Relaxed crystal structures

CdP2 (P43212), relaxed in r2SCAN:
{"group": "P4_32_12", "cell": {"a": 5.317, "c": 19.838}, "sites": [["Cd", "8b", 0.1264, 0.3477, 0.2016], ["P", "8b", 0.0202, 0.0231, 0.626], ["P", "8b", 0.1925, 0.7147, 0.4348]]}

MgCdTe2 (P-4m2), relaxed in r2SCAN:
{"group": "P-4m2", "cell": {"a": 4.611, "c": 6.487}, "sites": [["Mg", "1a", 0, 0, 0], ["Cd", "1c", 0.5, 0.5, 0.5], ["Te", "2g", 0, 0.5, 0.2442]]}

CdTe (P63mc), relaxed in r2SCAN:
{"group": "P6_3mc", "cell": {"a": 4.632, "c": 7.596}, "sites": [["Cd", "2b", "1/3", "2/3", 0], ["Te", "2b", "1/3", "2/3", 0.3744]]}

CdAlSbTe (R3m), relaxed in r2SCAN:
{"group": "R3m", "cell": {"a": 4.578, "c": 21.857}, "sites": [["Cd", "3a", 0, 0, 0], ["Al", "3a", 0, 0, 0.5212], ["Te", "3a", 0, 0, 0.1397], ["Sb", "3a", 0, 0, 0.6387]]}
